Relaxed point defects in Sm2MgPdO6 (P21/c)

Each is one defect in a periodic cell, named by the atoms that it adds and removes. Nearby atoms may have rearranged, and its site needn't be the most stable one. Unless it was free, the lattice is the bulk crystal's, which may come from another functional.

K in place of one Sm atom (KMg8O48Pd8Sm15, atomic moments summing to 1.8 μB), relaxed in r2SCAN:
80
Lattice="-10.778 0 0.0079 -5.356 5.6658 7.7278 5.356 5.6658 -7.7278" pbc="T T T"
Sm -2.802 5.296 -5.794
Sm 2.57 5.31 -5.769
O -5.943 5.828 -5.784
O -0.556 5.845 -5.802
O -4.334 3.992 -4.272
O -3.783 6.778 -4.266
O 1.506 6.844 -4.345
O 1.016 4.01 -4.233
Pd -5.389 5.663 -3.869
Pd -0.059 5.688 -3.882
Mg -2.731 8.499 -3.852
Mg -8.092 8.429 -3.84
O -6.896 4.417 -3.596
O -6.33 7.414 -3.586
O -1.67 4.553 -3.535
O -1.08 7.367 -3.489
O -4.819 5.479 -1.962
O -8.608 2.638 -1.906
O -3.239 2.651 -1.911
Sm -5.49 3.197 -1.934
Sm -0.076 3.222 -1.927
O 0.19 5.529 -1.949
K -8.079 5.942 -1.926
Sm -2.543 6.028 -1.925
O -3.261 8.302 -1.909
O -8.6 8.508 -1.893
Sm -5.52 8.826 -1.921
Sm -0.089 8.848 -1.928
O -6.467 1.675 -0.397
O -1.075 1.714 -0.404
O -1.664 4.493 -0.356
O -1.095 7.398 -0.381
O -7.047 10.184 -0.371
O -1.658 10.173 -0.408
O -6.91 4.371 -0.279
O -6.374 7.478 -0.25
Pd -8.068 2.81 0.006
Pd -2.693 2.826 0.003
Mg -10.763 5.694 0.024
Mg -5.394 5.694 -0.035
Pd -8.079 8.5 0.013
Pd -2.707 8.507 0.002
Mg -5.376 11.317 -0.007
Mg -0.006 11.327 -0.002
O -3.722 1.14 0.379
O -9.139 1.155 0.393
O -9.674 3.971 0.368
O -4.282 3.96 0.405
O -3.718 6.818 0.412
O -9.703 9.621 0.402
O -4.295 9.642 0.429
O -9.169 6.89 0.511
Sm -10.674 2.464 1.937
Sm -5.312 2.482 1.906
O -7.573 2.967 1.926
O -2.152 2.99 1.911
Sm -8.164 5.295 1.929
Sm -2.774 5.277 1.946
Sm -5.282 8.128 1.925
O -7.536 8.675 1.92
O -2.179 8.668 1.909
O -5.908 5.828 1.959
O -11.312 5.854 1.963
Sm -10.694 8.152 1.959
O -9.691 4.009 3.421
O -4.334 3.993 3.456
O -9.132 6.779 3.493
O -3.758 6.777 3.472
Pd -10.752 5.652 3.866
Pd -5.375 5.66 3.866
Mg -8.062 8.493 3.865
Mg -2.684 8.479 3.868
O -12.365 4.529 4.246
O -6.986 4.536 4.262
O -11.802 7.311 4.285
O -6.404 7.345 4.276
O -10.208 5.436 5.776
O -4.843 5.492 5.778
Sm -13.359 5.989 5.789
Sm -7.975 6.027 5.79

K in place of one Sm atom (KMg20O120Pd20Sm39, charge -2), relaxed in r2SCAN:
200
Lattice="-10.745 5.6658 7.7318 -10.811 5.6658 -7.716 -5.356 -11.3316 7.7278" pbc="T T T"
O -11.321 5.837 -5.795
O -14.656 6.835 -4.353
O -9.71 3.999 -4.281
Mg -13.488 2.84 -3.851
Mg -8.095 2.836 -3.857
O -12.297 4.436 -3.609
O -11.833 1.653 -3.447
O -15.634 -0.174 -1.938
O -10.234 -0.205 -1.946
Sm -13.387 0.367 -1.929
Sm -7.999 0.381 -1.94
O -13.997 2.65 -1.901
O -8.652 2.658 -1.917
Sm -16.242 3.234 -1.915
Sm -10.923 3.245 -1.929
O -15.986 5.516 -1.942
K -13.47 5.966 -1.925
O -12.429 -1.157 -0.408
O -7.048 -1.168 -0.43
O -17.24 1.724 -0.384
O -11.854 1.68 -0.392
O -6.458 1.704 -0.423
O -17.251 7.402 -0.368
O -12.314 4.394 -0.273
O -17.846 4.5 -0.337
Pd -13.47 -2.83 0.006
Mg -16.171 0.001 0.011
Mg -10.77 -0.006 0.001
Mg -5.382 -0.006 -0.018
Pd -18.868 2.825 0.025
Pd -13.456 2.81 0.022
Pd -8.075 2.839 -0.011
Mg -16.141 5.693 0.017
Pd -18.868 8.505 0.018
O -14.505 -4.509 0.41
O -15.088 -1.707 0.393
O -9.702 -1.719 0.393
O -4.315 -1.714 0.397
O -14.536 1.142 0.407
O -3.711 1.138 0.381
O -9.117 1.159 0.396
O -15.072 3.963 0.388
O -9.663 3.977 0.397
O -19.902 6.832 0.443
O -20.495 9.617 0.412
O -14.557 6.894 0.52
Sm -13.56 -6.035 1.94
Sm -10.676 -3.203 1.929
Sm -5.286 -3.19 1.933
O -18.322 -2.667 1.918
O -7.536 -2.663 1.903
O -2.176 -2.672 1.894
O -12.908 -2.636 1.914
Sm -13.555 -0.353 1.933
Sm -8.169 -0.372 1.933
O -5.933 0.175 1.896
Sm -16.062 2.467 1.918
Sm -10.683 2.484 1.897
Sm -5.289 2.459 1.906
O -18.314 2.998 1.934
O -12.939 2.976 1.939
O -7.536 3.02 1.906
Sm -18.943 5.29 1.946
Sm -13.535 5.299 1.908
Sm -16.054 8.137 1.949
O -18.306 8.683 1.926
O -11.315 -5.479 1.963
Sm -16.068 -3.202 1.954
Sm -18.946 -0.394 1.961
Sm -2.761 -0.364 1.976
O -16.709 0.186 1.954
O -11.305 0.19 1.952
O -16.708 5.846 1.963
O -11.29 5.849 1.962
Sm -21.475 8.156 1.968
O -15.073 -1.645 3.425
O -9.151 1.138 3.439
O -15.112 3.988 3.446
O -9.728 3.988 3.449
O -9.714 -7.336 3.472
O -14.484 -4.532 3.474
O -9.134 -4.54 3.471
O -3.754 -4.536 3.467
O -20.505 -1.677 3.462
O -9.733 -1.683 3.45
O -4.354 -1.671 3.478
O -19.928 1.11 3.473
O -14.532 1.13 3.468
O -20.497 3.972 3.463
O -19.914 6.781 3.486
O -14.516 6.772 3.489
Pd -16.122 -5.658 3.845
Pd -5.428 0.017 3.828
Pd -10.753 -5.658 3.873
Pd -5.371 -5.655 3.868
Mg -18.841 -2.911 3.901
Mg -13.448 -2.818 3.868
Mg -8.071 -2.832 3.861
Pd -21.552 -0.004 3.867
Pd -16.146 -0.002 3.862
Pd -10.748 0.009 3.867
Mg -18.846 2.815 3.877
Mg -13.457 2.835 3.873
Mg -8.076 2.838 3.859
Pd -21.533 5.656 3.875
Pd -16.146 5.66 3.868
O -17.066 -3.897 4.132
O -17.76 -1.123 4.24
O -7.053 -1.109 4.183
O -6.433 1.705 4.233
O -12.364 -6.786 4.273
O -6.985 -6.779 4.273
O -11.783 -3.973 4.278
O -6.408 -3.972 4.277
O -12.365 -1.117 4.273
O -22.583 1.682 4.275
O -17.198 1.664 4.284
O -11.796 1.677 4.285
O -23.155 4.54 4.272
O -17.772 4.539 4.264
O -12.372 4.54 4.263
O -17.182 7.345 4.282
O -8.596 -8.682 5.807
Sm -10.837 -8.122 5.798
Sm -5.45 -8.125 5.803
O -15.581 -5.827 5.768
O -10.194 -5.838 5.781
Sm -13.356 -5.283 5.788
Sm -7.955 -5.284 5.799
O -13.997 -2.997 5.818
O -8.597 -3.008 5.819
O -19.349 -2.779 5.837
Sm -21.586 -2.477 5.808
Sm -16.272 -2.494 5.802
Sm -10.833 -2.445 5.803
O -21.031 -0.163 5.788
O -15.6 -0.204 5.777
O -10.167 -0.175 5.776
Sm -18.769 0.305 5.794
Sm -24.123 0.366 5.802
Sm -13.364 0.362 5.789
Sm -7.877 0.374 5.8
O -19.385 2.612 5.816
O -14.003 2.646 5.805
O -8.601 2.645 5.815
O -24.764 2.652 5.823
Sm -21.618 3.189 5.806
Sm -16.247 3.187 5.798
Sm -10.837 3.192 5.808
O -15.59 5.465 5.777
Sm -13.352 6.03 5.792
O -6.425 -9.62 7.321
O -12.387 -6.82 7.304
O -7.008 -6.82 7.32
O -11.811 -3.947 7.327
O -23.189 -1.148 7.336
O -12.387 -1.143 7.316
O -22.597 1.712 7.346
O -17.213 1.702 7.331
O -11.83 1.706 7.326
O -12.398 4.503 7.312
O -17.781 -1.126 7.363
O -17.107 -3.83 7.485
Pd -8.046 -8.505 7.72
Mg -10.741 -5.666 7.724
Mg -16.161 -5.632 7.698
Pd -13.429 -2.82 7.727
Mg -21.532 -0.005 7.745
Mg -16.128 0 7.728
Mg -10.729 0.015 7.723
Pd -18.83 2.819 7.724
Pd -13.448 2.83 7.72
Pd -18.817 -2.808 7.755
O -9.667 -7.384 8.109
O -14.457 -4.506 8.127
O -9.085 -4.534 8.139
O -20.45 -1.69 8.148
O -9.678 -1.717 8.132
O -19.873 1.149 8.146
O -14.484 1.158 8.133
O -15.018 -1.676 8.155
Sm -16.04 -3.193 9.641
O -12.876 -2.643 9.643
Sm -13.535 -6.034 9.657
O -11.286 -5.494 9.668
Sm -10.642 -3.214 9.653
O -18.277 -2.64 9.683
Sm -18.902 -0.368 9.671
Sm -13.518 -0.358 9.666
O -16.661 0.192 9.686
O -11.273 0.191 9.678
O -14.492 -4.543 11.2
O -15.074 -1.664 11.191
Pd -16.11 -5.664 11.598
Mg -18.803 -2.833 11.604
Mg -13.425 -2.83 11.587
O -12.36 -6.783 11.98
O -17.146 -3.987 12.016
O -15.554 -5.854 13.51
Mg -16.098 -5.666 15.448

Lu in place of one Pd atom (LuMg8O48Pd7Sm16, charge +1), loosely relaxed in r2SCAN:
80
Lattice="-10.778 0 0.0079 -5.356 5.6658 7.7278 5.356 5.6658 -7.7278" pbc="T T T"
Sm 2.54 5.303 -5.877
Sm -2.575 5.511 -5.948
O -0.343 5.822 -5.8
O -6.096 6.015 -5.837
O -3.603 6.804 -4.374
O 1.086 3.979 -4.237
O 1.697 6.714 -4.163
O -5.339 3.742 -4.048
Pd 0.035 5.655 -3.858
Lu -5.353 5.9 -3.821
Mg -8.1 8.525 -3.786
O -6.724 4.167 -3.55
O -1.645 4.544 -3.501
O -0.973 7.368 -3.506
O -6.593 7.409 -3.193
O -3.21 2.673 -1.966
Sm -0.063 3.199 -1.979
O -8.615 2.66 -1.928
O -4.695 5.37 -1.865
O 0.471 5.503 -1.937
Sm -2.536 6.023 -1.921
O -3.231 8.287 -1.945
Sm -5.477 8.907 -1.864
Sm -0.167 8.915 -1.937
Sm -8.095 6.139 -1.798
O -8.73 8.396 -1.828
Sm -5.461 3.084 -1.747
O -1.073 1.767 -0.47
O -7.017 4.523 -0.453
O -1.636 4.501 -0.379
O -1.055 7.387 -0.367
O -7.043 10.216 -0.368
O -1.682 10.173 -0.428
O -6.529 1.615 -0.288
O -6.468 7.431 -0.3
Mg -0.044 0.028 0.035
Pd -2.691 2.846 -0.023
Pd -8.068 2.854 -0.021
Mg -0.021 5.641 -0.002
Mg -5.345 5.663 -0.02
Pd -2.706 8.489 -0.017
Pd -8.109 8.564 0.058
O -3.724 1.177 0.337
O -9.647 4.021 0.328
O -4.326 9.6 0.349
O -9.163 1.217 0.366
O -9.104 6.823 0.377
O -3.732 6.836 0.44
O -4.318 3.925 0.45
O -9.703 9.696 0.502
Sm -10.726 2.591 1.782
Sm -10.73 8.038 1.798
O -7.458 3.037 1.872
O -2.202 3.001 1.919
Sm -8.144 5.296 1.949
Sm -2.812 5.282 1.948
O -11.339 5.784 1.947
O -5.901 5.848 1.935
Sm -5.3 8.13 1.916
O -2.17 8.673 1.892
Sm -5.233 2.472 1.981
O -7.582 8.832 1.961
O -9.698 3.982 3.381
O -9.187 6.861 3.403
O -4.328 3.989 3.506
O -3.777 6.766 3.466
Mg -8.053 2.828 3.816
Pd -5.384 5.665 3.85
Mg -7.982 8.45 3.849
Mg -2.671 8.377 3.833
Pd -10.763 5.649 3.864
O -7.021 4.562 4.212
O -6.388 7.348 4.21
O -12.35 4.525 4.301
O -11.891 7.186 4.399
O -10.159 5.506 5.758
O -4.907 5.521 5.784
Sm -13.421 5.999 5.796
Sm -7.92 6.052 5.773
Mg -10.682 5.681 7.677

Lu in place of one Pd atom (LuMg8O48Pd7Sm16, atomic moments summing to 1 μB), loosely relaxed in r2SCAN:
80
Lattice="-10.778 0 0.0079 -5.356 5.6658 7.7278 5.356 5.6658 -7.7278" pbc="T T T"
Mg 5.308 5.69 -7.676
Sm -2.554 5.474 -5.976
Sm 2.533 5.283 -5.854
O -0.324 5.819 -5.798
O -6.116 6.03 -5.828
O -3.611 6.805 -4.401
O 1.078 3.966 -4.232
O 1.698 6.709 -4.156
O -5.375 3.743 -4.085
Pd 0.033 5.651 -3.856
Lu -5.357 5.906 -3.814
Mg -8.102 8.522 -3.786
O -6.746 4.181 -3.568
O -1.648 4.545 -3.492
O -0.977 7.369 -3.509
O -6.582 7.423 -3.181
O -3.216 2.662 -1.96
Sm -0.043 3.197 -1.973
O -8.596 2.645 -1.931
O -4.679 5.354 -1.876
O 0.451 5.495 -1.938
Sm -2.523 6.035 -1.925
O -3.258 8.289 -1.946
Sm -0.157 8.908 -1.939
Sm -5.462 3.104 -1.769
O -8.738 8.425 -1.844
Sm -5.522 8.944 -1.82
Sm -8.129 6.174 -1.75
O -1.071 1.763 -0.468
O -7.026 4.533 -0.449
O -1.658 4.502 -0.39
O -1.055 7.38 -0.379
O -1.68 10.169 -0.422
O -6.941 10.368 -0.394
O -6.443 7.413 -0.289
O -6.446 1.717 -0.233
Mg -5.293 0.061 -0.069
Pd -2.688 2.845 -0.019
Pd -8.063 2.854 -0.022
Mg -0.044 5.595 0.014
Mg -5.344 5.672 -0.034
Pd -2.704 8.484 -0.019
Pd -8.118 8.579 0.075
O -9.138 1.198 0.349
O -9.711 3.927 0.277
O -3.695 1.173 0.358
O -9.18 6.649 0.372
O -3.719 6.825 0.426
O -4.313 9.604 0.361
O -4.312 3.93 0.452
O -9.723 9.734 0.526
Sm -10.721 2.575 1.797
Sm -10.687 8.018 1.756
O -2.193 3.009 1.921
O -7.475 3.053 1.875
Sm -8.155 5.302 1.921
Sm -2.83 5.282 1.946
O -5.901 5.843 1.934
Sm -5.324 8.132 1.9
O -2.147 8.658 1.888
Sm -5.251 2.467 1.968
O -11.385 5.78 1.962
O -7.582 8.829 1.992
O -9.69 4.006 3.349
O -3.796 6.779 3.445
O -9.195 6.876 3.38
O -4.328 3.992 3.493
Mg -8.068 2.834 3.817
Pd -5.387 5.661 3.848
Mg -2.661 8.36 3.826
Pd -10.763 5.656 3.864
Mg -7.979 8.448 3.862
O -7.008 4.545 4.229
O -6.393 7.338 4.222
O -12.345 4.524 4.314
O -11.897 7.176 4.439
O -10.101 5.52 5.739
O -4.917 5.523 5.786
Sm -13.42 5.981 5.824
Sm -7.891 6.048 5.778

Lu in place of one Pd atom (LuMg20O120Pd19Sm40, charge -1), loosely relaxed in r2SCAN:
200
Lattice="-10.745 5.6658 7.7318 -10.811 5.6658 -7.716 -5.356 -11.3316 7.7278" pbc="T T T"
O -11.443 5.921 -5.886
O -9.682 3.882 -4.339
O -14.579 6.786 -4.252
Mg -8.093 2.809 -3.884
Lu -10.795 5.666 -3.854
Mg -13.514 2.843 -3.821
O -11.834 1.666 -3.433
O -12.519 4.486 -3.373
O -15.642 -0.176 -1.942
O -10.242 -0.179 -1.937
Sm -13.396 0.357 -1.926
Sm -7.997 0.364 -1.938
O -14.07 2.6 -1.876
O -8.621 2.639 -1.901
Sm -16.284 3.198 -1.921
Sm -10.87 3.178 -1.88
O -15.656 5.479 -1.937
Sm -13.42 6.04 -1.908
O -12.422 -1.151 -0.414
O -7.043 -1.154 -0.404
O -17.249 1.707 -0.384
O -11.865 1.701 -0.369
O -6.461 1.706 -0.395
O -17.827 4.507 -0.394
O -12.442 4.507 -0.374
O -17.241 7.371 -0.39
Pd -13.459 -2.823 -0.001
Pd -8.081 -2.829 0.005
Mg -16.17 0.002 0.007
Mg -10.775 -0.002 0.012
Mg -5.388 0.001 -0.003
Pd -13.485 2.824 0.019
Pd -8.076 2.823 0.02
Mg -10.748 5.647 0.023
Mg -16.171 5.662 0.012
Pd -18.856 8.495 0.009
O -14.502 -4.507 0.391
O -15.08 -1.7 0.388
O -9.697 -1.707 0.404
O -4.32 -1.718 0.386
O -14.523 1.151 0.433
O -9.121 1.15 0.419
O -3.733 1.156 0.396
O -15.097 3.953 0.407
O -19.894 6.819 0.423
O -14.51 6.816 0.42
O -20.485 9.616 0.394
O -9.688 3.925 0.474
Sm -13.527 -6.039 1.926
Sm -16.074 -3.178 1.898
Sm -10.662 -3.198 1.94
Sm -5.294 -3.209 1.922
O -7.536 -2.651 1.918
O -2.149 -2.654 1.915
O -18.324 -2.64 1.921
O -12.875 -2.599 1.895
Sm -13.55 -0.357 1.945
Sm -8.162 -0.366 1.945
Sm -2.795 -0.373 1.923
O -5.919 0.179 1.947
Sm -16.068 2.462 1.94
Sm -5.273 2.461 1.931
O -18.312 3.005 1.927
O -12.925 3.007 1.93
O -7.516 3.002 1.93
Sm -18.937 5.288 1.945
Sm -13.544 5.287 1.94
Sm -21.445 8.125 1.95
Sm -16.042 8.117 1.937
O -18.257 8.663 1.902
O -11.29 -5.479 1.957
Sm -18.948 -0.364 1.958
O -16.703 0.18 1.956
O -11.304 0.177 1.961
Sm -10.683 2.457 1.96
O -16.695 5.833 1.958
O -11.305 5.841 1.959
O -14.43 -4.482 3.386
O -9.722 -7.347 3.46
O -9.125 -4.549 3.479
O -3.76 -4.544 3.465
O -20.511 -1.67 3.473
O -15.112 -1.666 3.452
O -9.715 -1.673 3.461
O -4.388 -1.702 3.459
O -19.929 1.129 3.484
O -14.529 1.123 3.478
O -9.139 1.121 3.478
O -20.502 3.976 3.473
O -15.108 3.982 3.463
O -9.724 3.984 3.481
O -19.896 6.736 3.493
O -14.521 6.777 3.477
Mg -13.432 -2.843 3.841
Pd -10.75 -5.662 3.873
Pd -5.378 -5.664 3.862
Mg -18.853 -2.809 3.903
Mg -8.068 -2.833 3.868
Pd -21.546 0.008 3.881
Pd -16.155 0.011 3.869
Pd -10.758 -0.002 3.874
Pd -5.386 -0.004 3.863
Mg -18.845 2.833 3.876
Mg -13.457 2.83 3.876
Mg -8.065 2.832 3.87
Pd -21.536 5.655 3.882
Pd -16.145 5.658 3.871
Pd -10.762 5.666 3.87
O -12.368 -6.785 4.272
O -6.996 -6.786 4.258
O -11.748 -3.965 4.277
O -6.42 -3.993 4.275
O -17.795 -1.07 4.259
O -12.375 -1.121 4.27
O -7.011 -1.117 4.257
O -22.582 1.684 4.288
O -17.189 1.69 4.278
O -11.8 1.674 4.281
O -6.413 1.681 4.276
O -23.162 4.543 4.273
O -17.761 4.537 4.267
O -12.381 4.543 4.256
O -17.179 7.337 4.279
O -17.264 -3.882 4.361
O -8.618 -8.668 5.806
Sm -10.861 -8.127 5.805
Sm -5.451 -8.122 5.775
O -10.217 -5.845 5.789
Sm -13.338 -5.293 5.816
Sm -7.973 -5.3 5.791
O -19.434 -2.996 5.849
O -13.986 -3.012 5.821
O -8.6 -3.015 5.818
Sm -21.649 -2.451 5.814
Sm -16.245 -2.458 5.802
Sm -10.842 -2.457 5.813
O -20.996 -0.167 5.793
O -15.61 -0.167 5.784
O -10.204 -0.177 5.786
Sm -24.147 0.379 5.811
Sm -18.754 0.378 5.806
Sm -13.361 0.362 5.797
Sm -7.962 0.373 5.795
O -13.995 2.64 5.816
O -24.765 2.66 5.82
O -19.378 2.662 5.825
O -8.602 2.654 5.814
Sm -21.623 3.204 5.81
Sm -16.231 3.199 5.81
Sm -10.846 3.203 5.811
O -15.598 5.48 5.783
Sm -13.357 6.044 5.78
O -15.501 -5.921 5.905
O -6.446 -9.591 7.262
O -12.4 -6.823 7.341
O -7.013 -6.816 7.317
O -17.796 -1.153 7.329
O -23.181 -1.15 7.331
O -12.398 -1.15 7.322
O -22.593 1.713 7.343
O -17.212 1.711 7.339
O -11.829 1.701 7.328
O -12.413 4.494 7.282
O -17.205 -3.95 7.358
O -11.814 -3.947 7.35
Mg -5.387 -11.313 7.712
Pd -8.057 -8.49 7.717
Mg -10.746 -5.667 7.739
Pd -18.834 -2.829 7.743
Pd -13.436 -2.825 7.74
Pd -8.054 -2.837 7.731
Mg -21.52 0.004 7.739
Mg -16.136 -0.002 7.735
Mg -10.744 0.002 7.732
Pd -13.443 2.825 7.727
O -9.673 -7.372 8.132
O -9.092 -4.512 8.14
O -20.45 -1.705 8.141
O -15.051 -1.701 8.139
O -9.668 -1.711 8.129
O -19.863 1.159 8.145
O -14.481 1.15 8.145
O -14.466 -4.494 8.186
Sm -13.522 -6.045 9.688
O -11.281 -5.48 9.685
Sm -16.034 -3.204 9.656
Sm -10.649 -3.198 9.658
O -18.278 -2.653 9.654
O -12.884 -2.639 9.651
Sm -18.918 -0.373 9.673
Sm -13.519 -0.361 9.67
O -16.676 0.177 9.682
O -11.269 0.167 9.683
O -14.498 -4.543 11.211
O -15.08 -1.674 11.186
Mg -18.814 -2.832 11.597
Mg -13.423 -2.83 11.591
O -12.358 -6.777 11.99
O -17.156 -3.983 11.986
O -15.575 -5.842 13.509

Ag in place of one Mg atom (AgMg7O48Pd8Sm16, charge -1), relaxed in r2SCAN:
80
Lattice="-10.778 0 0.0079 -5.356 5.6658 7.7278 5.356 5.6658 -7.7278" pbc="T T T"
Ag 5.356 5.664 -7.726
Sm -2.821 5.266 -5.782
Sm 2.55 5.286 -5.799
O -0.575 5.838 -5.776
O -6.032 5.882 -5.651
O -4.374 3.989 -4.273
O 1.023 3.991 -4.278
O -3.791 6.789 -4.265
O 1.602 6.786 -4.271
Mg -2.71 2.832 -3.86
Pd -0.017 5.669 -3.867
Mg -2.711 8.498 -3.86
Pd -5.411 5.673 -3.807
O -1.634 4.545 -3.472
O -1.047 7.35 -3.452
O -7.026 4.534 -3.429
O -6.451 7.349 -3.41
O 0.533 5.494 -1.952
O -8.625 2.65 -1.903
O -3.262 2.677 -1.92
Sm -5.493 3.226 -1.908
Sm -0.079 3.221 -1.942
O -4.793 5.456 -1.905
Sm -7.993 6.045 -1.924
Sm -2.604 6.026 -1.931
O -8.641 8.315 -1.904
O -3.274 8.277 -1.92
Sm -5.492 8.873 -1.916
Sm -0.106 8.871 -1.918
O -1.766 10.108 -0.465
O -6.427 1.731 -0.376
O -1.117 1.824 -0.423
O -1.664 4.533 -0.4
O -7.033 4.568 -0.432
O -6.408 7.366 -0.425
O -1.083 7.37 -0.39
O -7.05 10.18 -0.388
Mg -5.387 -0.001 0.004
Pd -8.039 2.87 0.013
Pd -2.724 2.873 -0.003
Mg -10.777 5.666 0.008
Mg -5.388 5.666 0.004
Pd -8.052 8.459 0.012
Pd -2.737 8.46 -0.005
O -3.723 1.15 0.397
O -9.693 3.96 0.397
O -4.369 3.965 0.433
O -9.113 6.798 0.41
O -3.744 6.765 0.443
O -9.656 9.509 0.434
O -4.346 9.601 0.386
O -9.007 1.218 0.466
Sm -10.673 2.458 1.923
Sm -5.285 2.458 1.923
O -2.135 3.016 1.914
O -7.503 3.051 1.928
Sm -8.171 5.303 1.939
Sm -2.782 5.286 1.933
O -5.982 5.876 1.914
Sm -5.282 8.105 1.917
O -7.512 8.654 1.929
O -2.15 8.682 1.911
O -11.309 5.837 1.961
Sm -10.695 8.11 1.952
O -4.325 3.983 3.418
O -3.751 6.798 3.439
O -9.731 3.979 3.459
O -9.142 6.786 3.48
Pd -5.367 5.658 3.815
Mg -13.455 2.833 3.872
Pd -10.759 5.661 3.875
Mg -13.454 8.497 3.872
O -12.379 4.545 4.281
O -6.987 4.542 4.27
O -11.798 7.339 4.288
O -6.402 7.342 4.283
O -4.747 5.448 5.66
O -10.199 5.492 5.784
Sm -13.328 6.045 5.812
Sm -7.955 6.064 5.79

Ag in place of one Mg atom (AgMg7O48Pd8Sm16, charge +3), loosely relaxed in r2SCAN:
80
Lattice="-10.778 0 0.0079 -5.356 5.6658 7.7278 5.356 5.6658 -7.7278" pbc="T T T"
O -6.062 5.921 -5.755
O -0.506 5.855 -5.778
Sm -2.723 5.296 -5.708
Sm 2.46 5.304 -5.734
O -4.376 3.986 -4.258
O -3.804 6.787 -4.253
O 1.007 3.992 -4.231
O 1.581 6.809 -4.216
Mg -8.098 2.832 -3.855
Mg -2.71 2.832 -3.86
Pd -5.409 5.658 -3.874
Pd -0.026 5.682 -3.855
Mg -2.711 8.498 -3.859
O -7.029 4.543 -3.463
O -1.653 4.565 -3.499
O -1.082 7.333 -3.486
O -6.444 7.335 -3.448
Sm -0.086 3.264 -1.976
O -4.908 5.515 -1.967
Sm -0.086 8.766 -1.983
O -8.637 2.628 -1.91
O -3.242 2.651 -1.917
Sm -5.49 3.198 -1.941
O 0.507 5.535 -1.947
Sm -8.01 6.038 -1.927
Sm -2.624 6.029 -1.929
O -8.607 8.33 -1.896
O -3.228 8.317 -1.894
Sm -5.475 8.837 -1.915
O -1.654 10.155 -0.525
O -6.488 1.697 -0.406
O -1.041 1.77 -0.445
O -7.04 4.478 -0.382
O -1.66 4.499 -0.41
O -1.078 7.372 -0.378
O -7.045 10.173 -0.381
O -6.498 7.37 -0.343
Mg -5.386 -0.001 0.004
Pd -8.1 2.831 -0.015
Pd -2.696 2.814 -0.005
Mg -10.777 5.666 0.009
Mg -5.388 5.666 0.004
Pd -8.079 8.518 0.013
Pd -2.674 8.501 0.025
Ag -10.776 11.33 0.008
O -3.728 1.157 0.39
O -9.7 3.957 0.382
O -4.278 3.96 0.352
O -9.115 6.833 0.42
O -3.737 6.854 0.393
O -4.284 9.637 0.417
O -9.117 1.17 0.524
O -9.733 9.562 0.458
Sm -5.305 2.494 1.921
O -7.551 3.012 1.904
O -2.168 3.001 1.905
Sm -8.153 5.3 1.938
Sm -2.767 5.294 1.937
Sm -5.283 8.134 1.95
O -7.534 8.679 1.926
O -2.136 8.705 1.919
Sm -10.688 2.561 1.99
O -11.284 5.797 1.956
O -5.87 5.817 1.975
Sm -10.689 8.067 1.985
O -9.698 3.997 3.495
O -4.335 3.994 3.455
O -9.124 6.764 3.507
O -3.748 6.789 3.472
Mg -2.677 2.832 3.864
Pd -10.753 5.648 3.864
Pd -5.367 5.673 3.881
O -12.36 4.524 4.225
O -11.783 7.34 4.242
O -6.973 4.544 4.259
O -6.401 7.343 4.268
Sm -13.237 6.026 5.747
Sm -8.055 6.035 5.715
O -4.715 5.408 5.762
O -10.27 5.475 5.786

Ag in place of one Mg atom (AgMg7O48Pd8Sm16, charge +2, atomic moments summing to 0.9 μB), loosely relaxed in r2SCAN:
80
Lattice="-10.778 0 0.0079 -5.356 5.6658 7.7278 5.356 5.6658 -7.7278" pbc="T T T"
Sm 2.473 5.285 -5.76
O -6.051 5.914 -5.774
O -0.516 5.853 -5.778
Sm -2.73 5.289 -5.728
O -4.369 3.988 -4.27
O -3.795 6.788 -4.269
O 1.012 3.99 -4.244
O 1.591 6.802 -4.236
Mg -8.099 2.832 -3.856
Mg -2.71 2.832 -3.86
Pd -5.402 5.662 -3.88
Pd -0.019 5.679 -3.859
O -7.022 4.543 -3.476
O -1.645 4.558 -3.495
O -6.439 7.339 -3.457
O -1.074 7.332 -3.474
Sm -0.076 3.258 -1.97
O -4.893 5.513 -1.975
Sm -0.1 8.778 -1.958
O -8.628 2.641 -1.904
O -3.244 2.662 -1.916
Sm -5.493 3.207 -1.938
O 0.52 5.526 -1.949
Sm -7.999 6.032 -1.934
Sm -2.619 6.021 -1.935
O -8.618 8.319 -1.899
O -3.251 8.295 -1.906
Sm -5.485 8.844 -1.915
O -1.724 10.142 -0.5
O -6.461 1.716 -0.397
O -1.037 1.785 -0.432
O -7.025 4.509 -0.401
O -1.656 4.503 -0.412
O -6.485 7.371 -0.356
O -1.093 7.36 -0.386
O -7.053 10.177 -0.379
Mg -5.388 -0.001 0.004
Ag 0.001 -0.001 0
Pd -2.695 2.829 -0.004
Pd -8.072 2.852 -0.002
Mg -5.388 5.666 0.004
Mg 0.001 5.665 0
Pd -8.081 8.502 0.013
Pd -2.704 8.478 0.01
O -3.722 1.153 0.388
O -9.684 3.97 0.394
O -4.291 3.959 0.364
O -9.121 6.828 0.421
O -3.751 6.822 0.41
O -9.737 9.547 0.444
O -4.314 9.615 0.407
O -9.05 1.187 0.506
Sm -5.291 2.487 1.923
O -7.526 3.035 1.915
O -2.158 3.011 1.907
Sm -8.157 5.309 1.943
Sm -2.777 5.298 1.943
Sm -5.283 8.123 1.946
O -7.531 8.669 1.925
O -2.147 8.689 1.913
Sm -10.677 2.552 1.966
O -11.297 5.805 1.957
O -5.883 5.818 1.984
Sm -10.699 8.073 1.979
O -9.702 3.998 3.482
O -4.338 3.992 3.466
O -9.131 6.773 3.504
O -3.754 6.788 3.484
Mg -8.066 2.832 3.868
Mg -2.677 2.833 3.864
Pd -10.758 5.652 3.867
Pd -5.374 5.668 3.889
O -12.368 4.529 4.245
O -6.982 4.543 4.276
O -11.788 7.341 4.253
O -6.407 7.342 4.28
Sm -8.047 6.041 5.736
O -4.725 5.416 5.782
O -10.26 5.477 5.787
Sm -13.249 6.046 5.77
